Relaxed structures: P42/mnm GeO2(101) on P63/mmc BN(0001)

1 cell of GeO2(101) on 4 of BN(0001), with [010] along [1-100]; the film is strained by −1.5% and −4.8% in the plane and +2.2% along its normal. The learned potential PET-MAD placed the film on the substrate, for up to three pairs of terminations. DFT then relaxed up to 6 Å on each side of the interface, with the rest of the substrate held and the rest of the film rigid, and the same atoms of each slab alone.

The strained slab of P42/mnm GeO2(101) alone (16 Ge and 32 O atoms), relaxed in r2SCAN+rVV10:
48
Lattice="0 4.3341 0 -5.0046 0 0 0 0 32" pbc="T T F"
O -3.766 0.898 6.62
O -1.263 1.563 6.619
Ge -2.313 0.341 7.449
Ge -4.815 2.12 7.449
O -3.323 3.117 8.083
O -0.821 3.679 8.083
O -2.251 0.959 9.177
O -4.753 1.502 9.177
Ge -0.753 0.114 9.849
Ge -3.255 2.347 9.85
O -1.773 3.126 10.594
O -4.275 3.67 10.594
O -0.717 0.95 11.573
O -3.219 1.512 11.572
Ge -4.237 0.147 12.31
Ge -1.734 2.314 12.311
O -0.269 3.136 13.055
O -2.774 3.66 13.054
O -4.2 0.968 14.025
O -1.7 1.49 14.024
Ge -2.739 0.147 14.77
Ge -0.236 2.314 14.771
O -3.776 3.136 15.515
O -1.276 3.66 15.514
O -2.703 0.968 16.485
O -0.202 1.49 16.484
Ge -1.241 0.147 17.23
Ge -3.743 2.314 17.23
O -2.278 3.136 17.975
O -4.783 3.66 17.974
O -1.205 0.968 18.945
O -3.709 1.49 18.944
Ge -4.748 0.147 19.689
Ge -2.245 2.314 19.69
O -0.761 3.115 20.425
O -3.263 3.679 20.425
O -4.707 0.958 21.402
O -2.205 1.502 21.404
Ge -3.228 0.18 22.15
Ge -0.724 2.279 22.149
O -4.233 3.125 22.819
O -1.73 3.669 22.818
O -3.156 0.946 23.913
O -0.654 1.515 23.914
Ge -4.174 2.51 24.549
Ge -1.671 4.281 24.549
O -2.724 3.06 25.388
O -0.221 3.733 25.388
